Relaxed point defects in MoScGe (I4/mmm)

Each is one defect in a periodic cell, named by the atoms that it adds and removes. Nearby atoms may have rearranged, and its site needn't be the most stable one. Unless it was free, the lattice is the bulk crystal's, which may come from another functional.

One Sc vacancy (Ge18Mo18Sc17), relaxed in r2SCAN:
53
Lattice="5.7441 5.7441 7.2172 5.7441 -5.7441 7.2172 22.9764 0 14.4343" pbc="T T T"
Sc 3.836 0 4.768
Ge 5.744 -1.913 5.268
Ge 5.744 1.913 5.268
Mo 5.744 -3.808 7.203
Mo 7.662 -1.91 7.214
Mo 9.614 0 7.208
Mo 7.662 1.91 7.214
Mo 5.744 3.808 7.203
Ge 9.572 -1.916 9.152
Ge 9.572 1.916 9.152
Sc 11.488 -3.841 9.677
Sc 11.488 0 9.691
Sc 15.329 0 9.677
Sc 11.488 3.841 9.677
Sc 9.553 -1.935 11.989
Sc 13.423 -1.935 11.989
Sc 9.553 1.935 11.989
Sc 13.423 1.935 11.989
Ge 15.365 -3.877 12.506
Ge 11.488 0 12.499
Ge 15.319 0 12.485
Ge 19.145 0 12.485
Ge 15.365 3.877 12.506
Mo 17.232 -3.87 14.425
Mo 15.323 -1.918 14.431
Mo 19.142 -1.918 14.431
Mo 13.424 0 14.42
Mo 17.232 0 14.438
Mo 21.04 0 14.42
Mo 15.323 1.918 14.431
Mo 19.142 1.918 14.431
Mo 17.232 3.87 14.425
Ge 22.976 0 16.304
Ge 19.149 -3.828 16.369
Ge 15.312 0 16.376
Ge 19.153 0 16.376
Ge 19.149 3.828 16.369
Sc 21.068 -1.908 16.886
Sc 24.885 -1.908 16.886
Sc 21.068 1.908 16.886
Sc 24.885 1.908 16.886
Sc 22.976 -3.836 19.202
Sc 19.14 0 19.202
Sc 22.976 3.836 19.202
Ge 24.843 -1.867 19.723
Ge 24.843 1.867 19.723
Mo 26.802 -1.91 21.648
Mo 24.85 0 21.643
Mo 26.802 1.91 21.648
Mo 28.721 0 21.655
Ge 28.721 -1.92 23.593
Ge 28.721 1.92 23.593
Sc 30.624 0 24.112

One Mo vacancy (Ge18Mo17Sc18), relaxed in r2SCAN:
53
Lattice="5.7441 5.7441 7.2172 5.7441 -5.7441 7.2172 22.9764 0 14.4343" pbc="T T T"
Sc 3.839 0.002 4.752
Ge 5.744 -1.898 5.295
Ge 5.744 1.915 5.284
Mo 7.605 -1.945 7.217
Mo 5.744 0.011 7.217
Mo 9.512 -0.036 7.217
Mo 7.678 1.915 7.217
Mo 5.744 3.818 7.217
Ge 9.559 -1.924 9.147
Ge 9.579 1.915 9.148
Sc 11.488 -3.829 9.66
Sc 11.488 -0.017 9.657
Sc 15.327 0.002 9.682
Sc 11.488 3.846 9.657
Sc 9.583 -1.917 11.969
Sc 13.394 -1.917 11.969
Sc 9.605 1.915 12.002
Sc 13.371 1.915 12.002
Ge 15.323 -3.829 12.504
Ge 11.488 -0.017 12.512
Ge 15.303 0.01 12.504
Ge 19.162 0.01 12.504
Ge 15.303 3.82 12.504
Mo 17.232 -3.829 14.434
Mo 15.256 -1.879 14.434
Mo 19.208 -1.879 14.434
Mo 13.349 0.031 14.434
Mo 17.232 0.003 14.434
Mo 21.115 0.031 14.434
Mo 15.288 1.915 14.434
Mo 19.177 1.915 14.434
Mo 17.232 3.826 14.434
Ge 19.142 -3.829 16.365
Ge 15.303 0.01 16.364
Ge 19.162 0.01 16.364
Ge 22.976 -0.017 16.356
Ge 19.162 3.82 16.364
Sc 21.071 -1.917 16.899
Sc 24.882 -1.917 16.899
Sc 21.093 1.915 16.867
Sc 24.86 1.915 16.867
Sc 22.976 -3.829 19.208
Sc 19.138 0.002 19.186
Sc 22.976 -0.017 19.212
Sc 22.976 3.846 19.212
Ge 24.906 -1.924 19.722
Ge 24.886 1.915 19.721
Mo 26.86 -1.945 21.651
Mo 24.953 -0.036 21.651
Mo 26.786 1.915 21.651
Ge 28.721 -1.898 23.573
Ge 28.721 1.915 23.585
Sc 30.626 0.002 24.117

One Ge vacancy (Ge17Mo18Sc18), relaxed in r2SCAN:
53
Lattice="5.7441 5.7441 7.2172 5.7441 -5.7441 7.2172 22.9764 0 14.4343" pbc="T T T"
Sc 3.825 0 4.764
Ge 5.744 -1.91 5.287
Ge 5.744 1.91 5.287
Mo 7.658 -1.929 7.214
Mo 9.567 0 7.219
Mo 7.658 1.929 7.214
Ge 9.574 -1.914 9.155
Ge 9.574 1.914 9.155
Sc 11.488 -3.834 9.667
Sc 11.488 0 9.676
Sc 15.322 0 9.667
Sc 11.488 3.834 9.667
Sc 9.576 -1.913 11.979
Sc 13.401 -1.913 11.979
Sc 9.576 1.913 11.979
Sc 13.401 1.913 11.979
Ge 15.322 -3.834 12.486
Ge 11.488 0 12.499
Ge 15.322 0 12.504
Ge 19.143 0 12.504
Ge 15.322 3.834 12.486
Mo 17.232 -3.823 14.436
Mo 15.303 -1.914 14.432
Mo 19.161 -1.914 14.432
Mo 13.371 0 14.444
Mo 17.232 0 14.436
Mo 21.094 0 14.444
Mo 15.303 1.914 14.432
Mo 19.161 1.914 14.432
Mo 17.232 3.823 14.436
Ge 19.147 -3.83 16.372
Ge 15.287 0 16.371
Ge 19.177 0 16.371
Ge 19.147 3.83 16.372
Sc 21.058 -1.918 16.863
Sc 24.895 -1.918 16.863
Sc 21.058 1.918 16.863
Sc 24.895 1.918 16.863
Sc 22.976 -3.825 19.198
Sc 19.152 0 19.198
Sc 22.976 3.825 19.198
Sc 22.976 0 19.292
Ge 24.887 -1.91 19.703
Ge 24.887 1.91 19.703
Mo 26.807 -1.929 21.649
Mo 26.807 1.929 21.649
Mo 28.721 -3.862 21.661
Mo 24.898 0 21.653
Mo 28.721 0 21.653
Mo 28.721 3.862 21.661
Ge 28.721 -1.945 23.588
Ge 28.721 1.945 23.588
Sc 30.631 0 24.102
